Relaxed structures from a DFT study of Sn substituting for Al at the Σ5 (310)[001] symmetric tilt grain boundary in θ-CuAl2

They can include metastable forms and reference structures, such as a clean host or a free molecule. Learned potentials proposed many of the starting structures, and made any amorphous part.

A periodic cell (Al111Cu56Sn), relaxed in r2SCAN with the first 28 atoms held:
168
Lattice="9.5995 0 0 -2.3999 9.4891 0 0 0 26.7024" pbc="T T T"
Cu 1.197 1.057 0
Cu 3.603 1.057 0
Cu 5.996 1.057 0
Cu 8.403 1.057 0
Al 0 3.394 0
Al 4.8 3.394 0
Al 2.4 5.23 0
Al 7.2 5.23 0
Al 0 6.384 0
Al 4.8 6.384 0
Al 2.4 8.301 0
Al 7.2 8.301 0
Al 0 8.804 1.514
Al 4.8 8.804 1.514
Al 2.4 2.554 1.641
Al 7.2 2.554 1.641
Cu -1.173 4.744 1.987
Cu 1.174 4.744 1.987
Cu 3.627 4.744 1.987
Cu 5.973 4.744 1.987
Cu -1.173 4.744 24.716
Cu 1.174 4.744 24.716
Cu 3.627 4.744 24.716
Cu 5.973 4.744 24.716
Al 2.4 2.554 25.062
Al 7.2 2.554 25.062
Al 0 8.804 25.188
Al 4.8 8.804 25.188
Al 0 0.73 2.242
Al 4.8 0.73 2.242
Al 2.399 6.947 2.272
Al 7.199 6.947 2.272
Al -0.005 3.114 3.514
Al 4.796 3.114 3.514
Al -0.003 6.303 3.614
Al 4.797 6.303 3.615
Cu -1.199 8.562 3.785
Cu 1.192 8.563 3.785
Cu 3.6 8.562 3.784
Cu 5.992 8.562 3.785
Al 2.398 1.306 4.073
Al 7.197 1.305 4.073
Al 2.397 4.493 4.212
Al 7.197 4.495 4.212
Al 2.386 6.934 5.369
Al 7.187 6.936 5.369
Al -0.007 0.594 5.456
Al 4.794 0.592 5.458
Cu 1.193 2.828 5.725
Cu 3.591 2.825 5.728
Cu 5.992 2.828 5.726
Cu 8.39 2.827 5.726
Al -0.014 5.072 5.992
Al 4.785 5.071 5.992
Al -0.013 8.288 6.044
Al 4.786 8.282 6.042
Al 2.38 1.198 7.292
Al 7.183 1.192 7.282
Al 2.384 4.407 7.335
Al 7.184 4.409 7.332
Cu 5.976 6.65 7.601
Cu -1.222 6.656 7.599
Cu 1.177 6.653 7.602
Cu 3.58 6.651 7.6
Al 2.377 8.884 7.876
Al 7.174 8.887 7.874
Al -0.019 2.546 7.96
Al 4.784 2.546 7.961
Al -0.032 4.985 9.107
Al 4.776 4.987 9.12
Al -0.03 8.178 9.245
Al 4.773 8.171 9.254
Cu 5.98 0.915 9.541
Cu 8.367 0.918 9.541
Cu 1.169 0.924 9.555
Cu 3.569 0.92 9.553
Al 2.371 3.182 9.714
Al 7.17 3.181 9.709
Al 2.382 6.376 9.809
Al 7.169 6.363 9.812
Al 4.791 2.529 11.046
Al -0.062 2.531 11.093
Al 2.392 8.747 11.097
Al 7.145 8.734 11.089
Cu 8.337 4.734 11.334
Cu 1.193 4.763 11.316
Cu 5.994 4.74 11.36
Cu 3.556 4.756 11.354
Al 4.771 6.935 11.693
Al -0.031 6.96 11.683
Al 2.364 0.553 11.768
Al 7.177 0.671 11.815
Al -0.096 1.12 13.354
Al 4.837 1.181 13.354
Sn 2.272 3.025 13.356
Al 7.291 3.109 13.357
Al 4.808 4.175 13.355
Al -0.047 4.588 13.354
Al 7.131 6.098 13.351
Al 2.394 6.157 13.352
Cu -1.242 8.415 13.353
Cu 3.572 8.43 13.353
Cu 5.964 8.394 13.352
Cu 1.177 8.454 13.353
Al 2.361 0.549 14.94
Al 7.175 0.669 14.892
Al 4.768 6.935 15.013
Al -0.035 6.959 15.024
Cu 5.991 4.741 15.349
Cu 8.333 4.737 15.371
Cu 1.19 4.764 15.393
Cu 3.553 4.76 15.353
Al -0.064 2.534 15.614
Al 2.389 8.749 15.61
Al 7.142 8.736 15.618
Al 4.788 2.531 15.661
Al 2.378 6.375 16.899
Al 7.164 6.361 16.896
Al 2.365 3.182 16.995
Al 7.165 3.181 16.999
Cu 1.166 0.924 17.149
Cu 3.565 0.921 17.153
Cu 5.977 0.915 17.162
Cu 8.364 0.918 17.164
Al -0.029 8.181 17.462
Al 4.774 8.173 17.452
Al -0.037 4.986 17.601
Al 4.772 4.988 17.588
Al -0.021 2.546 18.744
Al 4.781 2.547 18.743
Al 2.372 8.884 18.83
Al 7.169 8.888 18.833
Cu -1.224 6.658 19.107
Cu 1.174 6.652 19.105
Cu 3.577 6.653 19.107
Cu 5.974 6.65 19.106
Al 2.376 1.198 19.413
Al 7.18 1.192 19.423
Al 2.384 4.408 19.37
Al 7.184 4.41 19.371
Al -0.018 5.072 20.713
Al 4.781 5.07 20.712
Al -0.014 8.288 20.661
Al 4.786 8.284 20.663
Cu 1.191 2.829 20.978
Cu 3.589 2.823 20.975
Cu 5.99 2.829 20.977
Cu 8.388 2.826 20.977
Al -0.006 0.595 21.247
Al 4.795 0.592 21.244
Al 2.384 6.933 21.337
Al 7.184 6.935 21.337
Al 2.397 4.493 22.49
Al 7.197 4.495 22.49
Al 2.393 1.304 22.63
Al 7.192 1.303 22.629
Cu -1.198 8.562 22.918
Cu 1.192 8.564 22.921
Cu 3.601 8.561 22.918
Cu 5.992 8.563 22.921
Al 0 6.304 23.088
Al 4.8 6.303 23.086
Al -0.005 3.117 23.189
Al 4.795 3.116 23.188
Al 2.398 6.946 24.432
Al 7.198 6.946 24.431
Al 0.001 0.726 24.46
Al 4.802 0.728 24.46

A periodic cell (Al111Cu56Sn), relaxed in r2SCAN with the first 28 atoms held:
168
Lattice="9.5995 0 0 -2.3999 9.4891 0 0 0 26.7024" pbc="T T T"
Cu 1.197 1.057 0
Cu 3.603 1.057 0
Cu 5.996 1.057 0
Cu 8.403 1.057 0
Al 0 3.394 0
Al 4.8 3.394 0
Al 2.4 5.23 0
Al 7.2 5.23 0
Al 0 6.384 0
Al 4.8 6.384 0
Al 2.4 8.301 0
Al 7.2 8.301 0
Al 0 8.804 1.514
Al 4.8 8.804 1.514
Al 2.4 2.554 1.641
Al 7.2 2.554 1.641
Cu -1.173 4.744 1.987
Cu 1.174 4.744 1.987
Cu 3.627 4.744 1.987
Cu 5.973 4.744 1.987
Cu -1.173 4.744 24.716
Cu 1.174 4.744 24.716
Cu 3.627 4.744 24.716
Cu 5.973 4.744 24.716
Al 2.4 2.554 25.062
Al 7.2 2.554 25.062
Al 0 8.804 25.188
Al 4.8 8.804 25.188
Al 0 0.73 2.243
Al 4.801 0.73 2.242
Al 2.399 6.947 2.272
Al 7.199 6.947 2.272
Al -0.004 3.115 3.515
Al 4.796 3.115 3.516
Al -0.003 6.303 3.614
Al 4.797 6.303 3.614
Cu -1.199 8.562 3.784
Cu 1.192 8.563 3.785
Cu 3.601 8.562 3.784
Cu 5.992 8.563 3.786
Al 2.399 1.307 4.074
Al 7.199 1.306 4.074
Al 2.398 4.495 4.212
Al 7.197 4.495 4.213
Al 2.387 6.934 5.369
Al 7.187 6.934 5.371
Al -0.006 0.594 5.457
Al 4.794 0.595 5.457
Cu 1.194 2.829 5.726
Cu 3.592 2.828 5.728
Cu 5.994 2.83 5.728
Cu 8.391 2.827 5.73
Al -0.015 5.072 5.994
Al 4.788 5.073 5.994
Al -0.014 8.284 6.043
Al 4.787 8.284 6.043
Al 2.384 1.197 7.286
Al 7.184 1.196 7.286
Al 2.385 4.408 7.335
Al 7.185 4.404 7.345
Cu -1.222 6.651 7.605
Cu 1.177 6.65 7.601
Cu 3.58 6.653 7.599
Cu 5.978 6.651 7.607
Al 2.377 8.888 7.873
Al 7.178 8.889 7.869
Al -0.015 2.551 7.962
Al 4.784 2.552 7.962
Al -0.035 4.988 9.124
Al 4.781 4.991 9.125
Al -0.029 8.185 9.236
Al 4.774 8.187 9.235
Cu 1.176 0.917 9.543
Cu 3.57 0.922 9.544
Cu 5.981 0.924 9.545
Cu 8.37 0.922 9.546
Al 2.372 3.178 9.714
Al 7.175 3.187 9.734
Al 2.374 6.372 9.805
Al 7.175 6.353 9.824
Al -0.026 2.517 11.064
Al 4.771 2.526 11.053
Al 2.377 8.769 11.087
Al 7.165 8.752 11.093
Cu 1.181 4.725 11.33
Cu 3.56 4.729 11.329
Cu 5.995 4.734 11.386
Cu 8.345 4.728 11.383
Al -0.094 6.955 11.653
Al 4.838 6.96 11.655
Al 2.363 0.643 11.806
Al 7.179 0.685 11.822
Al -0.023 1.162 13.355
Al 4.762 1.192 13.355
Al 2.363 2.969 13.378
Al 7.171 3.083 13.357
Al -0.019 4.125 13.353
Al 4.753 4.113 13.353
Sn 2.369 6.111 13.352
Al 7.165 6.078 13.352
Cu -1.241 8.402 13.353
Cu 5.975 8.419 13.353
Cu 1.152 8.473 13.352
Cu 3.587 8.486 13.353
Al 2.361 0.629 14.908
Al 7.178 0.682 14.885
Al -0.098 6.953 15.053
Al 4.834 6.958 15.051
Cu 5.992 4.735 15.32
Cu 8.341 4.728 15.322
Cu 1.178 4.726 15.376
Cu 3.557 4.728 15.376
Al -0.028 2.518 15.643
Al 2.375 8.769 15.62
Al 7.16 8.752 15.615
Al 4.768 2.528 15.655
Al 2.371 6.37 16.901
Al 7.171 6.351 16.883
Al 2.366 3.176 16.992
Al 7.169 3.186 16.974
Cu 1.173 0.916 17.163
Cu 3.567 0.92 17.165
Cu 5.978 0.923 17.159
Cu 8.366 0.922 17.161
Al -0.027 8.185 17.471
Al 4.776 8.189 17.472
Al -0.037 4.989 17.582
Al 4.778 4.99 17.581
Al -0.017 2.551 18.742
Al 4.783 2.552 18.742
Al 2.373 8.886 18.834
Al 7.171 8.887 18.838
Cu 1.175 6.649 19.106
Cu 5.976 6.649 19.099
Cu -1.224 6.652 19.101
Cu 3.579 6.653 19.106
Al 2.38 1.195 19.421
Al 7.181 1.195 19.419
Al 2.385 4.408 19.369
Al 7.185 4.405 19.359
Al -0.02 5.071 20.711
Al 4.784 5.072 20.712
Al -0.013 8.283 20.661
Al 4.788 8.283 20.66
Cu 1.192 2.83 20.977
Cu 3.59 2.826 20.975
Cu 5.993 2.83 20.975
Cu 8.39 2.826 20.974
Al -0.004 0.594 21.246
Al 4.796 0.594 21.246
Al 2.385 6.933 21.337
Al 7.185 6.933 21.334
Al 2.399 4.495 22.49
Al 7.198 4.494 22.49
Al 2.394 1.304 22.629
Al 7.194 1.304 22.629
Cu -1.198 8.561 22.918
Cu 1.193 8.563 22.921
Cu 3.602 8.561 22.918
Cu 5.993 8.563 22.919
Al 0 6.304 23.087
Al 4.8 6.304 23.087
Al -0.004 3.117 23.188
Al 4.797 3.116 23.188
Al 2.399 6.946 24.432
Al 7.198 6.947 24.432
Al 0.002 0.727 24.46
Al 4.802 0.727 24.46

A periodic cell (Al111Cu56Sn), relaxed in r2SCAN with the first 28 atoms held:
168
Lattice="9.5995 0 0 -2.3999 9.4891 0 0 0 26.7024" pbc="T T T"
Cu 1.197 1.057 0
Cu 3.603 1.057 0
Cu 5.996 1.057 0
Cu 8.403 1.057 0
Al 0 3.394 0
Al 4.8 3.394 0
Al 2.4 5.23 0
Al 7.2 5.23 0
Al 0 6.384 0
Al 4.8 6.384 0
Al 2.4 8.301 0
Al 7.2 8.301 0
Al 0 8.804 1.514
Al 4.8 8.804 1.514
Al 2.4 2.554 1.641
Al 7.2 2.554 1.641
Cu -1.173 4.744 1.987
Cu 1.174 4.744 1.987
Cu 3.627 4.744 1.987
Cu 5.973 4.744 1.987
Cu -1.173 4.744 24.716
Cu 1.174 4.744 24.716
Cu 3.627 4.744 24.716
Cu 5.973 4.744 24.716
Al 2.4 2.554 25.062
Al 7.2 2.554 25.062
Al 0 8.804 25.188
Al 4.8 8.804 25.188
Al 0.001 0.726 2.243
Al 4.8 0.725 2.242
Al 2.401 6.945 2.272
Al 7.198 6.945 2.273
Al -0.004 3.113 3.513
Al 4.796 3.112 3.512
Al -0.002 6.3 3.613
Al 4.797 6.298 3.619
Cu -1.199 8.557 3.784
Cu 1.193 8.558 3.785
Cu 3.601 8.558 3.788
Cu 5.992 8.558 3.79
Al 2.398 1.3 4.071
Al 7.199 1.302 4.07
Al 2.398 4.491 4.213
Al 7.198 4.49 4.213
Al 2.389 6.928 5.372
Al 7.185 6.929 5.373
Al -0.004 0.584 5.461
Al 4.792 0.585 5.461
Cu 1.193 2.822 5.725
Cu 3.591 2.819 5.724
Cu 5.995 2.818 5.723
Cu 8.391 2.817 5.728
Al -0.015 5.063 5.988
Al 4.787 5.062 5.995
Al -0.013 8.28 6.042
Al 4.788 8.274 6.05
Al 2.378 1.188 7.284
Al 7.188 1.189 7.292
Al 2.38 4.398 7.331
Al 7.189 4.394 7.337
Cu -1.216 6.644 7.596
Cu 1.172 6.642 7.596
Cu 3.576 6.633 7.614
Cu 5.981 6.631 7.616
Al 4.786 2.509 7.948
Al 2.359 8.878 7.877
Al 7.193 8.882 7.88
Al -0.019 2.54 7.963
Al 4.772 4.928 9.098
Al -0.029 4.97 9.124
Al 4.776 8.233 9.131
Al -0.03 8.171 9.257
Cu 3.56 0.919 9.545
Cu 1.179 0.93 9.551
Cu 5.978 0.907 9.564
Cu 8.374 0.919 9.571
Al 2.361 3.182 9.715
Al 7.181 3.173 9.722
Al 2.336 6.346 9.804
Al 7.212 6.349 9.807
Al -0.025 2.545 11.093
Al 4.764 2.505 11.055
Al 2.314 8.785 11.11
Al 7.221 8.788 11.109
Cu 3.531 4.673 11.373
Cu 6.006 4.673 11.377
Cu 8.343 4.749 11.363
Cu 1.194 4.751 11.363
Sn 4.769 6.982 11.622
Al -0.031 6.949 11.712
Al 2.365 0.715 11.846
Al 7.174 0.782 11.864
Al -0.018 1.2 13.366
Al 4.748 1.199 13.372
Al 2.303 3.11 13.384
Al 7.229 3.134 13.405
Al 4.76 4.096 13.366
Al -0.03 4.363 13.365
Al 2.341 6.097 13.402
Al 7.188 6.101 13.4
Cu -1.236 8.435 13.363
Cu 1.166 8.443 13.363
Cu 3.553 8.481 13.403
Cu 5.979 8.477 13.402
Al 2.36 0.681 14.889
Al 7.174 0.708 14.892
Al -0.033 6.952 15.016
Al 4.764 6.958 15.047
Cu 3.543 4.758 15.329
Cu 5.987 4.758 15.327
Cu 1.193 4.753 15.37
Cu 8.338 4.751 15.367
Al -0.031 2.553 15.629
Al 2.359 8.766 15.626
Al 7.17 8.766 15.626
Al 4.767 2.55 15.664
Al 2.374 6.375 16.889
Al 7.166 6.376 16.888
Al 2.368 3.197 16.985
Al 7.164 3.197 16.985
Cu 1.173 0.937 17.156
Cu 3.563 0.935 17.158
Cu 5.975 0.934 17.155
Cu 8.367 0.939 17.159
Al -0.027 8.194 17.452
Al 4.775 8.2 17.469
Al -0.032 4.998 17.589
Al 4.768 5.004 17.57
Al -0.018 2.562 18.744
Al 4.782 2.567 18.739
Al 2.37 8.9 18.83
Al 7.172 8.9 18.831
Cu -1.223 6.667 19.1
Cu 1.175 6.664 19.099
Cu 3.577 6.663 19.102
Cu 5.974 6.658 19.101
Al 2.38 1.206 19.416
Al 7.18 1.206 19.417
Al 2.384 4.42 19.367
Al 7.185 4.419 19.366
Al -0.018 5.081 20.708
Al 4.782 5.081 20.711
Al -0.013 8.295 20.659
Al 4.787 8.294 20.659
Cu 1.192 2.838 20.976
Cu 3.59 2.834 20.972
Cu 5.991 2.838 20.974
Cu 8.389 2.834 20.976
Al -0.005 0.601 21.245
Al 4.796 0.601 21.244
Al 2.384 6.939 21.333
Al 7.184 6.939 21.334
Al 2.397 4.501 22.489
Al 7.197 4.501 22.489
Al 2.393 1.309 22.625
Al 7.192 1.309 22.627
Cu -1.198 8.566 22.917
Cu 1.193 8.567 22.919
Cu 3.601 8.565 22.917
Cu 5.993 8.567 22.92
Al 0 6.307 23.087
Al 4.8 6.306 23.088
Al -0.004 3.119 23.187
Al 4.796 3.12 23.186
Al 2.399 6.948 24.431
Al 7.198 6.947 24.431
Al 0.002 0.73 24.46
Al 4.802 0.729 24.459

A periodic cell (Al111Cu56Sn), relaxed in r2SCAN with the first 28 atoms held:
168
Lattice="9.5995 0 0 -2.3999 9.4891 0 0 0 26.7024" pbc="T T T"
Cu 1.197 1.057 0
Cu 3.603 1.057 0
Cu 5.996 1.057 0
Cu 8.403 1.057 0
Al 0 3.394 0
Al 4.8 3.394 0
Al 2.4 5.23 0
Al 7.2 5.23 0
Al 0 6.384 0
Al 4.8 6.384 0
Al 2.4 8.301 0
Al 7.2 8.301 0
Al 0 8.804 1.514
Al 4.8 8.804 1.514
Al 2.4 2.554 1.641
Al 7.2 2.554 1.641
Cu -1.173 4.744 1.987
Cu 1.174 4.744 1.987
Cu 3.627 4.744 1.987
Cu 5.973 4.744 1.987
Cu -1.173 4.744 24.716
Cu 1.174 4.744 24.716
Cu 3.627 4.744 24.716
Cu 5.973 4.744 24.716
Al 2.4 2.554 25.062
Al 7.2 2.554 25.062
Al 0 8.804 25.188
Al 4.8 8.804 25.188
Al 0 0.729 2.242
Al 4.799 0.73 2.242
Al 2.399 6.944 2.27
Al 7.198 6.945 2.271
Al -0.004 3.114 3.516
Al 4.795 3.114 3.515
Al -0.004 6.3 3.616
Al 4.797 6.301 3.615
Cu -1.2 8.559 3.784
Cu 1.191 8.559 3.78
Cu 3.602 8.558 3.779
Cu 5.992 8.56 3.785
Al 2.395 1.305 4.071
Al 7.201 1.306 4.07
Al 2.397 4.492 4.214
Al 7.198 4.488 4.211
Al 4.794 0.603 5.426
Al 2.386 6.933 5.369
Al 7.185 6.925 5.365
Al -0.007 0.591 5.455
Cu 1.192 2.825 5.731
Cu 3.59 2.824 5.732
Cu 5.994 2.825 5.727
Cu 8.391 2.822 5.731
Al -0.015 5.066 5.994
Al 4.785 5.066 5.994
Al -0.018 8.279 6.041
Al 4.79 8.279 6.041
Al 2.376 1.188 7.285
Al 7.188 1.19 7.287
Al 2.385 4.394 7.342
Al 7.184 4.39 7.346
Cu -1.227 6.635 7.597
Cu 5.982 6.633 7.599
Cu 1.17 6.65 7.604
Cu 3.583 6.651 7.603
Al 2.377 8.894 7.813
Al 7.175 8.887 7.864
Al -0.018 2.543 7.972
Al 4.785 2.551 7.962
Al -0.052 4.974 9.139
Al 4.795 4.977 9.14
Al -0.086 8.162 9.232
Al 4.827 8.161 9.232
Cu 3.56 0.936 9.532
Cu 5.985 0.93 9.532
Cu 1.176 0.914 9.563
Cu 8.37 0.912 9.565
Al 2.368 3.181 9.742
Al 7.174 3.175 9.737
Al 2.371 6.185 9.735
Al 7.174 6.354 9.831
Al -0.026 2.527 11.085
Al 4.766 2.541 11.088
Sn 2.367 8.585 11.053
Al 7.169 8.752 11.113
Cu 1.189 4.742 11.39
Cu 3.545 4.745 11.388
Cu 6.002 4.72 11.382
Cu 8.337 4.713 11.384
Al -0.121 6.909 11.739
Al 4.858 6.912 11.741
Al 2.346 0.744 11.865
Al 7.193 0.745 11.865
Al -0.032 1.2 13.38
Al 4.766 1.207 13.384
Al 2.376 3.117 13.407
Al 7.157 3.117 13.41
Al -0.034 4.242 13.377
Al 4.767 4.277 13.378
Al 2.362 6.076 13.401
Al 7.165 6.097 13.383
Cu -1.239 8.446 13.367
Cu 1.155 8.426 13.41
Cu 3.576 8.429 13.411
Cu 5.971 8.45 13.367
Al 2.368 0.696 14.889
Al 7.168 0.698 14.888
Al -0.047 6.932 15.015
Al 4.779 6.935 15.015
Cu 1.191 4.748 15.364
Cu 8.337 4.747 15.36
Cu 3.54 4.752 15.37
Cu 5.993 4.753 15.368
Al 2.365 8.765 15.628
Al 7.165 8.765 15.614
Al -0.031 2.548 15.655
Al 4.766 2.554 15.652
Al 2.369 6.375 16.895
Al 7.171 6.378 16.892
Al 2.366 3.187 16.994
Al 7.167 3.188 16.993
Cu 1.174 0.925 17.159
Cu 3.565 0.93 17.161
Cu 5.974 0.93 17.157
Cu 8.365 0.929 17.161
Al -0.026 8.185 17.449
Al 4.772 8.187 17.451
Al -0.032 4.995 17.589
Al 4.769 4.996 17.593
Al -0.018 2.556 18.745
Al 4.781 2.557 18.745
Al 2.371 8.897 18.833
Al 7.172 8.896 18.833
Cu -1.223 6.663 19.102
Cu 1.174 6.659 19.103
Cu 3.577 6.665 19.105
Cu 5.975 6.66 19.102
Al 2.381 1.202 19.42
Al 7.179 1.202 19.418
Al 2.386 4.417 19.37
Al 7.184 4.417 19.369
Al -0.019 5.079 20.71
Al 4.783 5.079 20.711
Al -0.014 8.292 20.661
Al 4.787 8.292 20.661
Cu 1.192 2.836 20.977
Cu 3.589 2.832 20.977
Cu 5.992 2.836 20.978
Cu 8.389 2.831 20.975
Al -0.004 0.599 21.248
Al 4.795 0.6 21.248
Al 2.385 6.938 21.336
Al 7.184 6.937 21.336
Al 2.397 4.499 22.491
Al 7.197 4.498 22.491
Al 2.393 1.307 22.629
Al 7.193 1.308 22.628
Cu -1.198 8.564 22.918
Cu 1.193 8.565 22.921
Cu 3.601 8.564 22.919
Cu 5.992 8.566 22.921
Al -0.001 6.305 23.088
Al 4.8 6.306 23.088
Al -0.004 3.118 23.188
Al 4.796 3.118 23.188
Al 2.398 6.947 24.431
Al 7.198 6.947 24.431
Al 0.001 0.73 24.46
Al 4.801 0.729 24.459

A periodic cell (Al111Cu56Sn), relaxed in r2SCAN with the first 28 atoms held:
168
Lattice="9.5995 0 0 -2.3999 9.4891 0 0 0 26.7024" pbc="T T T"
Cu 1.197 1.057 0
Cu 3.603 1.057 0
Cu 5.996 1.057 0
Cu 8.403 1.057 0
Al 0 3.394 0
Al 4.8 3.394 0
Al 2.4 5.23 0
Al 7.2 5.23 0
Al 0 6.384 0
Al 4.8 6.384 0
Al 2.4 8.301 0
Al 7.2 8.301 0
Al 0 8.804 1.514
Al 4.8 8.804 1.514
Al 2.4 2.554 1.641
Al 7.2 2.554 1.641
Cu -1.173 4.744 1.987
Cu 1.174 4.744 1.987
Cu 3.627 4.744 1.987
Cu 5.973 4.744 1.987
Cu -1.173 4.744 24.716
Cu 1.174 4.744 24.716
Cu 3.627 4.744 24.716
Cu 5.973 4.744 24.716
Al 2.4 2.554 25.062
Al 7.2 2.554 25.062
Al 0 8.804 25.188
Al 4.8 8.804 25.188
Al 0 0.729 2.242
Al 4.801 0.728 2.242
Al 2.399 6.947 2.271
Al 7.198 6.946 2.271
Al -0.005 3.113 3.511
Al 4.797 3.113 3.512
Al -0.003 6.302 3.613
Al 4.798 6.302 3.614
Cu -1.199 8.559 3.783
Cu 1.193 8.561 3.785
Cu 3.601 8.56 3.785
Cu 5.992 8.561 3.785
Al 2.398 1.304 4.07
Al 7.198 1.305 4.071
Al 2.398 4.494 4.209
Al 7.197 4.493 4.21
Al 2.388 6.931 5.368
Al 7.184 6.931 5.369
Al -0.006 0.591 5.455
Al 4.795 0.593 5.456
Cu 1.193 2.827 5.72
Cu 3.593 2.827 5.722
Cu 5.995 2.827 5.723
Cu 8.39 2.823 5.724
Al -0.017 5.068 5.991
Al 4.789 5.071 5.992
Al -0.014 8.278 6.039
Al 4.787 8.285 6.046
Al 2.384 1.196 7.269
Al 7.183 1.196 7.292
Al 2.384 4.415 7.313
Al 7.185 4.404 7.333
Cu -1.222 6.646 7.597
Cu 1.177 6.647 7.598
Cu 5.975 6.647 7.606
Cu 3.58 6.652 7.604
Al 2.384 8.878 7.869
Al 7.169 8.877 7.868
Al -0.022 2.558 7.955
Al 4.789 2.555 7.955
Al -0.033 4.988 9.127
Al 4.776 4.985 9.126
Al -0.03 8.153 9.248
Al 4.772 8.166 9.265
Cu 1.166 0.917 9.499
Cu 3.582 0.918 9.502
Cu 5.978 0.913 9.557
Cu 8.368 0.915 9.555
Al 2.372 3.214 9.683
Al 7.171 3.192 9.713
Al 2.371 6.341 9.81
Al 7.177 6.347 9.811
Al -0.073 2.553 11.046
Al 4.814 2.555 11.049
Al 2.406 8.704 11.086
Al 7.133 8.708 11.086
Cu 1.194 4.73 11.357
Cu 3.543 4.732 11.354
Cu 8.338 4.742 11.372
Cu 5.996 4.75 11.37
Al -0.029 6.915 11.716
Al 4.765 6.923 11.716
Al 7.168 0.68 11.825
Sn 2.371 0.835 11.896
Al 2.365 6.073 13.338
Al -0.134 1.197 13.387
Al 4.869 1.194 13.388
Al 7.163 3.104 13.4
Al -0.017 4.216 13.351
Al 4.75 4.233 13.351
Al 7.163 6.085 13.353
Cu -1.25 8.402 13.382
Cu 1.182 8.398 13.385
Cu 3.564 8.417 13.354
Cu 5.967 8.422 13.351
Al 2.37 3.099 13.705
Al 7.167 0.644 14.911
Al 2.368 0.604 14.975
Al -0.043 6.932 15.023
Al 4.774 6.935 15
Cu 5.992 4.739 15.339
Cu 8.339 4.736 15.337
Cu 1.185 4.763 15.365
Cu 3.546 4.763 15.366
Al 7.157 8.748 15.624
Al 2.374 8.752 15.625
Al -0.021 2.543 15.66
Al 4.757 2.544 15.658
Al 2.369 6.376 16.898
Al 7.171 6.359 16.882
Al 2.366 3.182 16.992
Al 7.166 3.188 16.985
Cu 1.168 0.919 17.187
Cu 3.57 0.922 17.19
Cu 5.973 0.926 17.163
Cu 8.364 0.925 17.164
Al 4.773 8.178 17.447
Al -0.027 8.18 17.463
Al -0.035 4.989 17.584
Al 4.773 4.99 17.584
Al -0.02 2.555 18.752
Al 4.783 2.556 18.751
Al 2.376 8.885 18.842
Al 7.165 8.885 18.841
Cu -1.224 6.653 19.101
Cu 1.174 6.65 19.106
Cu 3.578 6.655 19.104
Cu 5.975 6.65 19.097
Al 2.379 1.193 19.437
Al 7.18 1.197 19.424
Al 2.385 4.41 19.37
Al 7.184 4.408 19.367
Al -0.02 5.073 20.712
Al 4.784 5.074 20.711
Al -0.013 8.281 20.665
Al 4.787 8.285 20.66
Cu 1.191 2.833 20.981
Cu 3.589 2.829 20.981
Cu 5.991 2.832 20.98
Cu 8.388 2.827 20.979
Al -0.005 0.596 21.25
Al 4.795 0.596 21.251
Al 2.386 6.934 21.337
Al 7.182 6.933 21.334
Al 2.398 4.497 22.492
Al 7.196 4.496 22.491
Al 2.393 1.304 22.63
Al 7.193 1.305 22.631
Cu -1.199 8.56 22.919
Cu 1.193 8.563 22.923
Cu 3.601 8.562 22.919
Cu 5.992 8.563 22.92
Al -0.001 6.304 23.088
Al 4.8 6.304 23.087
Al -0.004 3.116 23.191
Al 4.796 3.115 23.191
Al 2.399 6.946 24.432
Al 7.197 6.946 24.432
Al 0.002 0.727 24.46
Al 4.802 0.726 24.461
